Relaxed structures: MgSe/GaAs on In0.3125Ga0.6875As(110)

Each layer is strained to the substrate's lattice, and an alloy is one quasirandom cell.

Bulk GaAs, strained in its (110) plane (GaAs), relaxed in r2SCAN+rVV10:
{"group": "Imm2", "cell": {"a": 3.949, "b": 4.092, "c": 5.787}, "sites": [["As", "2b", 0, 0.5, 0.4979], ["Ga", "2a", 0, 0, 0.2521]]}

A superlattice of the two layers (8 As, 8 Ga, 8 Mg and 8 Se atoms), relaxed in r2SCAN:
32
Lattice="4.092 0 0 0 5.787 0 0 0 32.9984" pbc="T T T"
Se 2.046 4.201 1.075
Mg 0 5.744 1.086
Mg 2.046 2.785 3.231
Se 0 1.286 3.27
Se 2.046 4.181 5.375
Mg 0 5.684 5.406
Se 0 1.294 7.542
Mg 2.046 2.797 7.523
Se 2.046 4.188 9.664
Mg 0 5.691 9.683
Se 0 1.289 11.831
Mg 2.046 2.791 11.8
Se 2.046 4.181 13.934
Mg 0 5.68 13.974
Se 0 1.31 16.127
Mg 2.046 2.851 16.117
As 2.046 4.442 18.158
Ga 0 0.013 18.282
As 0 1.607 20.147
Ga 2.046 3.03 20.155
Ga 0 0.126 22.124
As 2.046 4.487 22.14
As 0 1.597 24.104
Ga 2.046 3.02 24.119
Ga 0 0.127 26.081
As 2.046 4.49 26.096
As 0 1.593 28.06
Ga 2.046 3.018 28.074
Ga 0 0.135 30.045
As 2.046 4.5 30.052
Ga 2.046 2.905 31.915
As 0 1.547 32.042
